Relaxed structures from a DFT study of a vacancy of B next to interstitial H in BAs (F-43m)

They can include metastable forms and reference structures, such as a clean host or a free molecule. Learned potentials proposed many of the starting structures, and made any amorphous part.

A periodic cell (As128B127H, charge -2), relaxed in DD-r2SCAN (10.7% exact exchange):
256
Lattice="-9.5466 9.5466 9.5466 9.5466 -9.5466 9.5466 9.5466 9.5466 -9.5466" pbc="T T T"
As 8.274 8.275 -8.275
B 9.545 7.139 -7.139
B 7.138 9.545 -7.138
As 8.355 5.952 -5.952
As 5.951 8.356 -5.951
B 4.767 4.768 -4.768
B 9.544 4.763 -4.763
B 7.156 7.157 -4.769
B 4.763 9.545 -4.763
As 3.573 3.573 -3.573
As 8.352 3.574 -3.574
As 13.126 3.582 -3.581
As 5.963 5.964 -3.576
As 10.74 5.969 -3.581
As 3.573 8.352 -3.574
As 8.354 8.354 -3.582
As 5.968 10.74 -3.581
As 3.581 13.127 -3.581
B 4.764 2.377 -2.377
B 9.546 2.383 -2.383
B 14.321 2.391 -2.391
B 2.377 4.765 -2.377
B 7.157 4.77 -2.382
B 11.931 4.776 -2.388
B 4.769 7.158 -2.382
B 9.545 7.16 -2.387
B 2.383 9.546 -2.383
B 7.16 9.545 -2.387
B 4.776 11.932 -2.388
B 2.391 14.322 -2.391
As 3.559 1.187 -1.187
As 8.351 1.192 -1.192
As 13.131 1.195 -1.195
As 17.924 1.166 -1.165
As 1.187 3.56 -1.187
As 5.961 3.578 -1.19
As 10.74 3.58 -1.193
As 3.578 5.962 -1.19
As 8.353 5.967 -1.193
As 1.192 8.351 -1.192
As 5.966 8.353 -1.193
As 3.58 10.741 -1.193
As 1.195 13.131 -1.195
As 1.165 17.924 -1.165
B 4.765 0.001 0
B 9.546 0.001 0
B 14.324 0 0
B 2.381 2.381 0.034
B 7.158 2.386 0.002
B 11.935 2.386 -0.001
B 0 4.766 0
B 4.779 4.78 0.009
B 9.547 4.773 0.001
B 2.386 7.158 0.002
B 7.163 7.164 0.003
B 0 9.547 0
B 4.773 9.547 0.001
B 2.386 11.935 -0.001
B 0 14.325 0
H 18.686 -0.401 0.402
As 3.563 -1.188 1.188
As 8.351 -1.191 1.191
As 13.129 -1.192 1.193
As 1.165 1.165 1.169
As 5.961 1.193 1.193
As 10.74 1.192 1.191
As 15.524 1.199 1.18
As -1.188 3.563 1.188
As 3.581 3.581 1.189
As 8.352 3.58 1.193
As 13.129 3.582 1.19
As 1.193 5.961 1.193
As 5.971 5.971 1.194
As 10.74 5.968 1.194
As -1.191 8.352 1.191
As 3.579 8.353 1.193
As 8.355 8.356 1.195
As 1.191 10.741 1.191
As 5.967 10.74 1.194
As -1.193 13.129 1.192
As 3.581 13.13 1.19
As 1.199 15.525 1.18
B 4.767 -2.377 2.378
B 9.544 -2.383 2.383
B 14.315 -2.39 2.39
B 2.391 0.039 2.385
B 7.158 0.002 2.386
B 11.934 -0.001 2.387
B 0.038 2.391 2.385
B 4.773 2.39 2.39
B 9.548 2.382 2.382
B 14.325 2.383 2.38
B -2.378 4.767 2.378
B 2.39 4.773 2.39
B 7.163 4.777 2.389
B 11.935 4.771 2.384
B 0.002 7.158 2.386
B 4.776 7.163 2.389
B 9.548 7.161 2.389
B -2.383 9.544 2.383
B 2.382 9.549 2.382
B 7.161 9.549 2.389
B -0.002 11.934 2.387
B 4.771 11.936 2.384
B -2.39 14.315 2.39
B 2.382 14.325 2.38
As 3.578 -3.574 3.575
As 8.353 -3.575 3.575
As 13.122 -3.583 3.583
As 1.199 -1.18 3.569
As 5.963 -1.19 3.579
As 10.739 -1.194 3.58
As -1.181 1.199 3.569
As 3.588 1.189 3.586
As 8.353 1.194 3.579
As 13.128 1.194 3.578
As -3.575 3.578 3.575
As 1.189 3.588 3.586
As 5.967 3.581 3.58
As 10.74 3.574 3.573
As -1.191 5.964 3.579
As 3.581 5.968 3.58
As 8.356 5.968 3.583
As -3.576 8.353 3.575
As 1.193 8.353 3.579
As 5.967 8.356 3.583
As -1.194 10.739 3.58
As 3.574 10.74 3.573
As -3.584 13.123 3.583
As 1.193 13.128 3.578
B 4.77 -4.769 4.769
B 9.537 -4.767 4.767
B 2.382 -2.38 4.768
B 7.157 -2.383 4.77
B 11.929 -2.389 4.777
B 0 0 4.769
B 4.783 0.009 4.782
B 9.546 0.001 4.774
B -2.38 2.383 4.768
B 2.391 2.391 4.772
B 7.162 2.389 4.776
B 11.935 2.385 4.771
B -4.769 4.77 4.769
B 0.009 4.784 4.782
B 4.777 4.778 4.777
B 9.556 4.765 4.763
B -2.384 7.158 4.77
B 2.389 7.163 4.776
B 7.169 7.169 4.78
B -4.767 9.538 4.767
B 0 9.546 4.774
B 4.764 9.556 4.763
B -2.389 11.929 4.777
B 2.385 11.935 4.771
As 8.358 -5.965 5.965
As 5.966 -3.579 5.965
As 10.737 -3.585 5.969
As 3.581 -1.19 5.964
As 8.353 -1.194 5.967
As 1.195 1.195 5.962
As 5.974 1.194 5.973
As 10.74 1.194 5.967
As -1.19 3.582 5.964
As 3.581 3.581 5.967
As 8.357 3.583 5.965
As -3.579 5.967 5.966
As 1.193 5.974 5.973
As 5.972 5.972 5.969
As 10.735 5.961 5.959
As -5.966 8.358 5.965
As -1.194 8.353 5.967
As 3.582 8.357 5.965
As 8.359 8.359 5.983
As -3.586 10.737 5.969
As 1.194 10.74 5.967
As 5.96 10.736 5.959
B 9.512 -7.165 7.166
B 7.157 -4.774 7.156
B 4.771 -2.384 7.158
B 9.544 -2.389 7.161
B 2.386 0.002 7.158
B 7.164 0.002 7.164
B 0.001 2.386 7.158
B 4.776 2.389 7.162
B 9.548 2.389 7.161
B -2.384 4.771 7.158
B 2.388 4.776 7.162
B 7.166 4.779 7.164
B -4.774 7.157 7.156
B 0.002 7.165 7.164
B 4.778 7.167 7.164
B 9.585 7.162 7.156
B -7.166 9.513 7.166
B -2.389 9.545 7.161
B 2.388 9.548 7.161
B 7.161 9.585 7.156
As 8.366 5.978 8.347
As 5.977 8.367 8.347
As 5.96 -5.959 8.358
As 3.574 -3.573 8.353
As 8.353 -3.586 8.354
As 1.191 -1.191 8.353
As 5.967 -1.194 8.353
As -1.191 1.192 8.353
As 3.58 1.194 8.353
As 8.356 1.194 8.355
As -3.573 3.574 8.353
As 1.193 3.58 8.353
As 5.968 3.582 8.353
As -5.959 5.961 8.358
As -1.194 5.968 8.353
As 3.581 5.969 8.353
As -3.586 8.354 8.354
As 1.194 8.356 8.355
B 7.161 -7.155 9.508
B 4.764 -4.763 9.538
B 2.382 -2.382 9.545
B 7.161 -2.389 9.545
B 0 0.001 9.547
B 4.773 0 9.546
B -2.382 2.382 9.545
B 2.383 2.383 9.547
B 7.16 2.387 9.548
B -4.763 4.765 9.537
B -0.001 4.773 9.546
B 4.763 4.763 9.549
B 7.138 7.139 9.548
B -7.156 7.162 9.508
B -2.389 7.161 9.545
B 2.387 7.16 9.548
As 5.967 -3.583 10.737
As 3.579 -1.193 10.741
As 1.192 1.192 10.742
As 5.966 1.193 10.74
As -1.194 3.58 10.741
As 3.573 3.574 10.741
As -3.583 5.968 10.737
As 1.192 5.967 10.74
As 5.951 5.952 10.738
B 4.776 -2.389 11.93
B 2.386 -0.002 11.936
B -0.002 2.386 11.935
B 4.769 2.382 11.936
B -2.389 4.777 11.93
B 2.382 4.77 11.936
As 3.581 -3.58 13.126
As 1.193 -1.193 13.132
As -1.193 1.193 13.132
As 3.578 1.19 13.132
As -3.581 3.581 13.126
As 1.19 3.578 13.132
B 2.39 -2.39 14.321
B 0 0.001 14.328
B -2.39 2.39 14.32
B 2.377 2.377 14.329
As 1.187 1.187 15.534

A periodic cell (As128B127H, net moment 2 μB), relaxed in r2SCAN:
256
Lattice="-9.569 9.569 9.569 9.569 -9.569 9.569 9.569 9.569 -9.569" pbc="T T T"
As 8.377 8.377 -8.372
B 9.569 7.178 -7.177
B 7.177 9.57 -7.177
As 8.373 5.981 -5.98
As 5.981 8.374 -5.98
B 9.568 4.785 -4.784
B 7.176 7.177 -4.784
B 4.785 9.569 -4.784
As 8.373 3.589 -3.588
As 13.156 3.589 -3.587
As 5.98 5.98 -3.589
As 10.765 5.982 -3.588
As 3.589 8.373 -3.588
As 8.374 8.375 -3.587
As 5.982 10.766 -3.587
As 3.589 13.156 -3.587
B 4.784 2.392 -2.393
B 9.569 2.392 -2.392
B 14.348 2.393 -2.387
B 2.391 4.784 -2.393
B 7.176 4.784 -2.393
B 11.96 4.786 -2.392
B 4.783 7.176 -2.393
B 9.57 7.179 -2.39
B 2.392 9.569 -2.392
B 7.178 9.57 -2.39
B 4.785 11.961 -2.392
B 2.393 14.348 -2.387
As 3.588 1.196 -1.197
As 8.372 1.196 -1.196
As 13.154 1.196 -1.194
As 1.195 3.588 -1.196
As 5.979 3.587 -1.197
As 10.764 3.589 -1.196
As 3.587 5.98 -1.197
As 8.371 5.98 -1.196
As 1.196 8.373 -1.196
As 5.979 8.372 -1.196
As 3.588 10.765 -1.196
As 1.196 13.155 -1.194
B 0.002 0.003 0.001
B 4.784 0 0
B 9.569 0 -0.001
B 14.353 0.001 0.001
B 2.391 2.392 0
B 7.176 2.392 -0.001
B 11.96 2.392 0.001
B 0 4.784 0
B 4.779 4.78 -0.001
B 9.568 4.783 0
B 2.391 7.176 -0.001
B 7.161 7.162 0
B 11.959 7.176 0.002
B 9.531 9.532 0.007
B -0.001 9.569 -0.001
B 4.783 9.568 0
B 2.392 11.96 0.001
B 7.176 11.959 0.002
B 0 14.353 0.001
As 3.588 -1.196 1.196
As 8.373 -1.196 1.196
As 13.157 -1.196 1.196
As 1.196 1.197 1.197
As 5.98 1.196 1.196
As 10.765 1.196 1.196
As 15.549 1.197 1.197
As -1.197 3.589 1.196
As 3.585 3.586 1.196
As 8.372 3.587 1.195
As 13.157 3.589 1.196
As 1.195 5.981 1.196
As 5.971 5.972 1.196
As 10.763 5.979 1.198
As 8.346 8.346 1.202
As -1.197 8.373 1.196
As 3.587 8.373 1.195
As 1.195 10.766 1.196
As 5.978 10.764 1.198
As -1.197 13.157 1.196
As 3.588 13.157 1.196
As 1.196 15.55 1.197
B 4.785 -2.393 2.393
B 9.57 -2.392 2.391
B 2.392 0 2.393
B 7.177 0 2.392
B 11.961 0 2.392
B 0 2.393 2.393
B 4.784 2.391 2.392
B 9.571 2.392 2.39
B 14.353 2.392 2.392
B -2.393 4.785 2.393
B 2.391 4.784 2.392
B 7.174 4.781 2.391
B 11.961 4.783 2.393
B 0 7.178 2.392
B 4.78 7.175 2.391
B 9.563 7.166 2.398
B 2.391 9.572 2.39
B 7.166 9.563 2.398
B -0.001 11.962 2.392
B 4.783 11.962 2.393
B 2.391 14.353 2.392
As 3.589 -3.588 3.588
As 1.196 -1.196 3.589
As 5.981 -1.196 3.588
As 10.765 -1.196 3.588
As -1.196 1.197 3.589
As 3.588 1.197 3.588
As 8.377 1.196 3.584
As 13.157 1.196 3.589
As -3.589 3.589 3.588
As 1.196 3.588 3.588
As 5.981 3.587 3.586
As 10.766 3.587 3.589
As -1.197 5.981 3.588
As 3.586 5.982 3.587
As 8.369 5.974 3.592
As 10.759 8.346 3.615
As 1.195 8.377 3.584
As 5.973 8.369 3.592
As -1.197 10.766 3.588
As 3.587 10.766 3.589
As 8.346 10.759 3.615
As 1.196 13.158 3.589
B 4.783 -4.783 4.785
B 2.391 -2.392 4.784
B 7.176 -2.392 4.785
B 11.96 -2.391 4.785
B 0.001 0.002 4.785
B 4.785 0.002 4.786
B 9.569 0 4.784
B -2.393 2.392 4.784
B 2.394 2.394 4.785
B 7.184 2.392 4.777
B 11.962 2.392 4.785
B -4.784 4.784 4.785
B 0.002 4.785 4.786
B 4.785 4.786 4.78
B 9.57 4.781 4.787
B -2.393 7.177 4.785
B 2.392 7.184 4.777
B 7.174 7.175 4.787
B 11.961 7.162 4.8
B 0 9.57 4.784
B 4.78 9.57 4.787
B 9.563 9.563 4.795
B -2.392 11.961 4.785
B 2.391 11.962 4.785
B 7.161 11.962 4.8
As 8.371 -5.98 5.982
As 13.156 -5.981 5.979
As 5.98 -3.587 5.981
As 10.765 -3.589 5.979
As 3.589 -1.194 5.981
As 8.373 -1.196 5.98
As 1.198 1.199 5.982
As 5.991 1.198 5.97
As 10.765 1.196 5.981
As -1.194 3.59 5.981
As 3.593 3.593 5.975
As 8.374 3.587 5.98
As -3.588 5.98 5.981
As 1.197 5.991 5.97
As 5.98 5.98 5.981
As 10.765 5.972 5.99
As -5.981 8.372 5.982
As -1.197 8.374 5.98
As 3.586 8.375 5.98
As 8.368 8.369 5.988
As -3.59 10.766 5.979
As 1.195 10.766 5.981
As 5.971 10.765 5.99
B 9.568 -7.176 7.178
B 7.176 -4.783 7.178
B 4.782 -2.389 7.179
B 9.568 -2.393 7.176
B 2.396 0.013 7.184
B 7.175 0.002 7.176
B 0.013 2.397 7.184
B 4.796 2.393 7.165
B 9.569 2.391 7.177
B -2.389 4.783 7.179
B 2.393 4.797 7.165
B 7.18 4.786 7.176
B -4.784 7.176 7.178
B 0.002 7.176 7.176
B 4.785 7.181 7.176
B 9.57 7.175 7.181
B -7.177 9.568 7.178
B -2.393 9.569 7.176
B 2.391 9.57 7.177
B 7.174 9.57 7.181
As 3.613 1.22 8.348
As 1.219 3.613 8.348
As 8.372 -8.372 8.374
As 5.979 -5.98 8.374
As 3.587 -3.587 8.374
As 8.373 -3.588 8.372
As 1.199 -1.192 8.378
As 5.98 -1.194 8.372
As -1.193 1.199 8.378
As 8.372 1.197 8.373
As -3.588 3.588 8.374
As 5.986 3.593 8.368
As -5.98 5.98 8.374
As -1.194 5.98 8.372
As 3.592 5.986 8.368
As 8.374 5.982 8.375
As -8.372 8.373 8.374
As -3.589 8.373 8.372
As 1.196 8.373 8.373
As 5.981 8.375 8.375
B 7.176 -7.176 9.57
B 4.784 -4.783 9.57
B 7.177 -2.392 9.57
B 4.777 0.013 9.565
B 7.176 2.394 9.567
B -4.784 4.784 9.57
B 0.013 4.777 9.565
B 4.796 4.797 9.568
B -7.176 7.176 9.57
B -2.393 7.178 9.57
B 2.394 7.176 9.567
B 7.184 7.184 9.569
H 1.946 1.946 10.015
As 3.613 3.613 10.742
As 5.979 -3.587 10.765
As 3.583 -1.192 10.762
As 5.979 1.199 10.763
As -1.193 3.584 10.762
As -3.587 5.98 10.765
As 1.198 5.979 10.763
As 5.991 5.991 10.764
As 1.085 1.085 10.876
B 4.777 2.397 11.948
B 2.396 4.777 11.948
B 4.782 -2.39 11.96
B 2.385 -0.037 11.999
B 7.176 0.002 11.96
B -0.038 2.385 11.999
B -2.391 4.783 11.96
B 7.175 4.785 11.959
B 4.784 7.176 11.959
As 3.588 -3.589 13.159
As 5.979 -1.194 13.155
As 3.583 1.199 13.154
As -3.59 3.589 13.159
As 1.199 3.584 13.154
As 5.98 3.59 13.155
As -1.194 5.98 13.155
As 3.589 5.98 13.155
B 4.782 0.001 14.351
B 2.39 2.39 14.354
B 0.001 4.783 14.351
B 4.782 4.783 14.35
As 1.194 1.195 15.552

A periodic cell (As128B127H, charge -1, net moment 1 μB), relaxed in r2SCAN:
256
Lattice="-9.569 9.569 9.569 9.569 -9.569 9.569 9.569 9.569 -9.569" pbc="T T T"
As 8.377 8.378 -8.372
B 9.569 7.178 -7.176
B 7.181 9.573 -7.174
As 8.37 5.98 -5.982
As 5.983 8.377 -5.979
B 7.178 7.179 -4.783
B 11.965 7.164 -4.795
B 4.788 9.573 -4.781
As 5.979 5.98 -3.592
As 10.765 5.978 -3.591
As 3.589 8.378 -3.585
As 8.377 8.374 -3.585
As 5.987 10.767 -3.584
As 3.59 13.157 -3.586
B 14.353 2.392 -2.393
B 7.174 4.784 -2.394
B 11.962 4.782 -2.395
B 4.785 7.178 -2.393
B 9.572 7.174 -2.39
B 2.393 9.572 -2.389
B 7.185 9.573 -2.385
B 4.788 11.962 -2.39
B 2.391 14.349 -2.387
As 3.586 1.197 -1.199
As 8.37 1.198 -1.198
As 13.157 1.198 -1.197
As 1.199 3.587 -1.198
As 5.977 3.588 -1.198
As 10.764 3.588 -1.198
As 3.588 5.98 -1.198
As 8.37 5.978 -1.197
As 13.158 5.977 -1.198
As 1.195 8.373 -1.196
As 5.984 8.372 -1.195
As 3.59 10.766 -1.195
As 1.194 13.155 -1.194
B 0.003 0.003 0
B 4.781 0.003 -0.001
B 9.567 0.004 -0.002
B 14.355 0.004 0.001
B 2.392 2.391 0
B 7.174 2.393 -0.001
B 11.961 2.393 0
B 0.005 4.78 -0.001
B 4.779 4.78 0
B 9.567 4.782 0
B 2.392 7.177 0
B 7.167 7.164 0.004
B 11.961 7.17 0
B 9.557 9.543 0.021
B 4.787 9.569 0
B 2.392 11.96 0
As 3.588 -1.196 1.196
As 8.37 -1.191 1.196
As 13.158 -1.191 1.196
As 1.198 1.197 1.198
As 5.977 1.198 1.197
As 10.765 1.198 1.196
As 15.552 1.198 1.197
As -1.193 3.588 1.197
As 3.585 3.587 1.197
As 8.37 3.587 1.197
As 13.158 3.588 1.197
As 1.196 5.98 1.197
As 5.973 5.973 1.197
As 10.764 5.977 1.197
As 3.589 8.373 1.195
As 8.361 8.355 1.195
As 1.194 10.766 1.194
As 5.986 10.765 1.195
As 3.59 13.155 1.193
As 1.195 15.549 1.195
B 9.569 -2.383 2.391
B 14.355 -2.386 2.393
B 2.393 0 2.394
B 7.175 0.002 2.391
B 11.962 0.004 2.393
B 0.002 2.393 2.395
B 4.781 2.392 2.395
B 9.569 2.392 2.392
B 14.356 2.393 2.394
B -2.39 4.784 2.394
B 2.391 4.785 2.395
B 7.172 4.78 2.395
B 11.96 4.782 2.394
B -0.001 7.178 2.392
B 4.783 7.175 2.393
B 9.564 7.168 2.396
B 2.391 9.572 2.388
B 7.178 9.565 2.392
B -0.004 11.962 2.389
B 4.787 11.961 2.389
B 2.393 14.349 2.386
As 13.154 -3.576 3.59
As 1.198 -1.197 3.591
As 5.981 -1.196 3.588
As 10.765 -1.191 3.591
As -1.191 1.198 3.594
As 3.587 1.196 3.593
As 8.372 1.198 3.588
As 13.159 1.198 3.591
As -3.584 3.588 3.593
As 1.198 3.588 3.594
As 5.977 3.587 3.593
As 10.764 3.587 3.59
As -1.195 5.98 3.591
As 3.587 5.982 3.591
As 8.37 5.976 3.591
As 13.157 5.978 3.59
As 1.195 8.378 3.584
As 5.98 8.373 3.588
As 10.765 8.355 3.6
As -1.203 10.767 3.583
As 3.589 10.767 3.585
As 1.194 13.157 3.585
As 3.589 15.542 3.581
B 7.179 -2.394 4.782
B 11.964 -2.383 4.789
B 0.007 0.004 4.792
B 4.784 -0.004 4.785
B 9.569 0.002 4.785
B -2.385 2.395 4.792
B 2.393 2.393 4.793
B 7.176 2.388 4.785
B 11.961 2.393 4.787
B -4.783 4.784 4.786
B 0.004 4.787 4.791
B 4.779 4.782 4.791
B 9.566 4.78 4.789
B -2.394 7.179 4.782
B 2.389 7.186 4.779
B 7.174 7.175 4.786
B 11.957 7.164 4.794
B -0.004 9.573 4.78
B 4.784 9.571 4.783
B 9.569 9.565 4.783
B -2.4 11.964 4.776
B 2.392 11.962 4.781
B 7.177 11.957 4.783
B -0.002 14.353 4.782
As 5.984 -3.593 5.977
As 10.766 -3.587 5.977
As 3.588 -1.214 5.968
As 8.373 -1.196 5.98
As 1.208 1.195 5.998
As 5.976 1.198 5.984
As 10.764 1.198 5.983
As -1.18 3.587 5.997
As 3.581 3.592 5.994
As 8.368 3.587 5.984
As -3.586 5.98 5.981
As 1.199 5.993 5.978
As 5.977 5.981 5.983
As 10.764 5.973 5.987
As -1.199 8.377 5.978
As 3.588 8.378 5.978
As 8.372 8.373 5.98
As -3.594 10.767 5.974
As 1.194 10.767 5.977
As 5.981 10.767 5.98
As -1.201 13.157 5.975
As 3.589 13.156 5.978
B 7.181 -4.789 7.173
B 11.962 -4.784 7.173
B 4.789 -2.401 7.172
B 9.57 -2.394 7.175
B 2.414 -0.026 7.165
B 7.175 -0.004 7.176
B 0.034 2.402 7.21
B 4.777 2.385 7.184
B 9.566 2.392 7.179
B -2.385 4.787 7.18
B 2.38 4.801 7.181
B 7.17 4.782 7.182
B -4.785 7.178 7.175
B -0.002 7.183 7.175
B 4.784 7.186 7.177
B 9.567 7.175 7.178
B -2.397 9.573 7.173
B 2.391 9.573 7.175
B 7.178 9.571 7.177
B -4.787 11.962 7.173
B -0.003 11.962 7.174
As 8.376 -8.371 8.371
As 5.983 -5.982 8.371
As 8.38 -3.596 8.371
As 1.199 -1.199 8.376
As 5.992 -1.214 8.373
As -1.179 1.195 8.384
As 3.592 1.164 8.369
As 8.367 1.196 8.373
As -3.582 3.588 8.374
As 1.238 3.622 8.414
As 5.967 3.592 8.379
As -5.98 5.98 8.373
As -1.198 5.993 8.375
As 3.591 5.993 8.369
As 8.37 5.982 8.374
As -8.373 8.373 8.372
As -3.593 8.378 8.371
As 1.195 8.378 8.372
As 5.983 8.378 8.372
B 4.796 -0.026 9.547
B 7.179 -7.176 9.569
B 4.786 -4.787 9.568
B 7.187 -2.405 9.564
B 9.566 0 9.568
H 2.393 1.517 9.567
B -2.384 2.393 9.57
B 7.168 2.393 9.567
B -4.782 4.785 9.568
B 0.005 4.801 9.557
B 4.779 4.801 9.581
B 9.566 4.785 9.569
B -7.177 7.177 9.569
B -2.397 7.186 9.566
B 2.392 7.184 9.569
B 7.181 7.186 9.571
As 3.546 3.622 10.723
As 5.983 -3.591 10.765
As 3.585 -1.199 10.761
As 8.369 -1.197 10.763
As 1.193 1.165 10.768
As 5.963 1.195 10.753
As -1.183 3.592 10.758
As 8.366 3.588 10.763
As -3.586 5.982 10.763
As 1.193 5.993 10.768
As 5.983 5.993 10.762
B 4.75 2.402 11.927
B 4.781 -2.395 11.958
B 2.37 -0.026 11.972
B 7.168 0.004 11.954
B 0.007 2.385 11.953
B -2.386 4.782 11.955
B 2.404 4.801 11.956
B 7.169 4.787 11.957
B -4.783 7.175 11.959
As 3.576 1.195 13.139
As 1.203 3.592 13.143
As 5.964 3.587 13.14
As 5.976 -1.195 13.153
As -1.192 1.198 13.153
As -3.584 3.587 13.153
As -1.193 5.981 13.154
B 4.777 0.004 14.345
B 2.391 2.393 14.344
B -4.782 4.78 14.348
B 0.005 4.782 14.346
B 4.78 4.787 14.346
As 3.586 -1.197 15.546
As 1.197 1.196 15.544
As -1.193 3.587 15.544
As 3.586 3.588 15.543
B 2.391 0 16.743
B 0.003 2.392 16.742
